Relaxed structures: P42/mnm TiO2(110) on Cmcm InVO4(010)

2 cells of TiO2(110) on 1 of InVO4(010), with [001] along [100]; the film is strained by +2.1% and −2.8% in the plane and +1.1% along its normal. The learned potential PET-MAD placed the film on the substrate, for up to three pairs of terminations. DFT then relaxed up to 6 Å on each side of the interface, with the rest of the substrate held and the rest of the film rigid, and the same atoms of each slab alone.

The interface (10 In, 88 O, 24 Ti and 10 V atoms), relaxed in r2SCAN+rVV10:
132
Lattice="5.7511 0 0 0 6.6208 0 0 0 56" pbc="T T F"
O 2.884 6.29 7.339
O 2.882 3.614 7.365
V 2.873 4.961 8.247
O 1.307 4.968 9.266
O 4.421 4.967 9.289
O 1.34 1.654 9.629
O 4.396 1.655 9.627
In 5.743 3.351 9.579
In 5.741 6.582 9.577
V 2.869 1.656 10.585
O 2.873 0.321 11.567
O 2.871 2.993 11.566
O 0.002 3.579 11.683
O 0.001 6.355 11.682
V 0.001 4.967 12.588
O 1.476 4.966 13.54
O 4.275 4.966 13.54
In 2.876 0 13.723
In 2.876 3.31 13.723
O 1.476 1.655 13.906
O 4.275 1.655 13.906
V 0 1.655 14.886
O 0 0.284 15.833
O 0 3.027 15.833
O 2.876 3.594 15.837
O 2.876 6.337 15.837
V 2.876 4.966 16.784
O 1.4 4.966 17.763
O 4.351 4.966 17.763
In 0 0 17.946
In 0 3.31 17.946
O 1.4 1.655 18.13
O 4.351 1.655 18.13
V 2.876 1.655 19.109
O 2.876 0.284 20.056
O 2.876 3.027 20.056
O 0 3.594 20.06
O 0 6.337 20.06
V 0 4.966 21.007
O 1.476 4.966 21.986
O 4.275 4.966 21.986
In 2.876 0 22.17
In 2.876 3.31 22.17
O 1.476 1.655 22.353
O 4.275 1.655 22.353
V 0 1.656 23.308
O -0.001 3.068 24.17
O 5.75 0.302 24.263
O 2.875 3.709 24.312
O 2.875 6.375 24.325
V 2.875 5.038 25.311
O 1.316 4.948 26.192
O 4.434 4.947 26.192
In -0.001 3.317 26.266
In 5.75 0.015 26.375
O 1.301 1.714 26.548
O 4.449 1.714 26.551
V 2.874 1.407 27.395
O 2.875 6.433 27.512
O 2.871 2.128 28.862
O 5.745 5.154 29.508
O 2.87 5.024 29.619
O 1.428 0.579 30.693
O 4.312 0.579 30.693
Ti 1.429 5.146 30.71
Ti 4.311 5.146 30.71
O 1.375 3.096 30.826
O 4.365 3.096 30.827
Ti 2.87 1.884 30.911
Ti 5.745 1.79 31.089
O 2.87 5.181 32.142
O 5.745 5.178 32.134
O 2.87 1.816 32.833
O 5.745 1.757 32.885
Ti 2.87 5.21 34.034
Ti 5.745 5.21 34.04
O 1.428 3.814 34.115
O 4.312 3.814 34.114
O 1.433 6.435 34.143
O 4.306 6.435 34.143
Ti 1.447 1.937 34.191
Ti 4.292 1.937 34.191
O 2.87 1.815 35.408
O 5.745 1.815 35.408
O 2.87 5.123 36.123
O 5.745 5.123 36.123
O 1.431 0.522 37.406
O 4.307 0.522 37.406
Ti 2.87 1.813 37.406
Ti 5.745 1.813 37.406
O 1.433 3.104 37.406
O 4.308 3.104 37.406
Ti 1.432 5.124 37.406
Ti 4.308 5.124 37.406
O 2.87 5.125 38.689
O 5.745 5.125 38.689
O 2.87 1.812 39.404
O 5.745 1.812 39.404
Ti 1.432 1.813 40.687
Ti 4.308 1.813 40.687
O 1.431 3.833 40.686
O 4.307 3.833 40.686
Ti 2.87 5.124 40.687
Ti 5.745 5.124 40.687
O 1.433 6.415 40.687
O 4.308 6.415 40.687
O 2.87 1.815 41.969
O 5.745 1.815 41.969
O 2.87 5.123 42.685
O 5.745 5.123 42.685
Ti 1.432 5.124 43.883
Ti 4.308 5.124 43.883
O 1.43 0.488 43.976
O 4.306 0.488 43.976
O 1.431 3.137 43.978
O 4.306 3.137 43.978
Ti 0.009 1.813 44.089
Ti 2.885 1.813 44.089
O 2.869 5.123 45.24
O 5.744 5.123 45.24
O 2.87 1.813 45.96
O 5.745 1.813 45.96
Ti 0 5.123 47.056
Ti 2.876 5.123 47.056
Ti 1.445 1.816 47.424
Ti 4.32 1.816 47.424
O 1.437 3.88 47.383
O 4.313 3.88 47.383
O 1.438 6.361 47.381
O 4.314 6.361 47.381
O 0.001 1.809 48.521
O 2.876 1.809 48.521

The strained slab of P42/mnm TiO2(110) alone (48 O and 24 Ti atoms), relaxed in r2SCAN+rVV10:
72
Lattice="5.7511 0 0 0 6.6208 0 0 0 32" pbc="T T F"
O 2.868 5.134 6.535
O 5.744 5.134 6.535
Ti 1.431 5.142 7.632
Ti 4.306 5.142 7.632
O 1.43 0.585 7.653
O 4.305 0.585 7.653
O 1.43 3.065 7.658
O 4.306 3.065 7.658
Ti 2.868 1.829 7.976
Ti 5.743 1.827 7.976
O 2.868 5.132 9.1
O 5.743 5.132 9.1
O 2.867 1.815 9.796
O 5.743 1.815 9.796
Ti 2.867 5.037 10.968
Ti 5.743 5.036 10.968
O 1.429 3.808 11.072
O 4.305 3.808 11.072
O 1.429 6.444 11.085
O 4.305 6.444 11.085
Ti 1.429 1.681 11.154
Ti 4.305 1.681 11.154
O 2.867 1.821 12.357
O 5.742 1.821 12.357
O 2.867 5.129 13.072
O 5.743 5.129 13.072
O 1.429 0.529 14.354
O 4.304 0.529 14.354
Ti 2.867 1.82 14.354
Ti 5.743 1.82 14.354
O 1.43 3.111 14.355
O 4.306 3.111 14.355
Ti 1.429 5.13 14.354
Ti 4.305 5.13 14.354
O 2.867 5.132 15.637
O 5.742 5.132 15.637
O 2.867 1.819 16.352
O 5.743 1.819 16.352
Ti 1.429 1.82 17.635
Ti 4.305 1.82 17.635
O 1.429 3.839 17.635
O 4.304 3.839 17.635
Ti 2.867 5.13 17.635
Ti 5.743 5.13 17.635
O 1.43 6.422 17.635
O 4.306 6.422 17.635
O 2.867 1.821 18.918
O 5.742 1.821 18.918
O 2.867 5.129 19.633
O 5.743 5.129 19.633
Ti 1.429 5.13 20.832
Ti 4.305 5.13 20.832
O 1.428 0.495 20.925
O 4.303 0.495 20.925
O 1.428 3.143 20.927
O 4.304 3.143 20.927
Ti 0.007 1.82 21.037
Ti 2.882 1.82 21.037
O 2.866 5.129 22.188
O 5.742 5.129 22.188
O 2.867 1.82 22.908
O 5.743 1.82 22.908
Ti 2.873 5.13 24.004
Ti 5.748 5.13 24.004
O 1.435 3.887 24.332
O 4.31 3.887 24.332
O 1.436 6.368 24.33
O 4.311 6.368 24.33
Ti 1.442 1.823 24.373
Ti 4.318 1.823 24.373
O 2.874 1.816 25.47
O 5.749 1.816 25.47
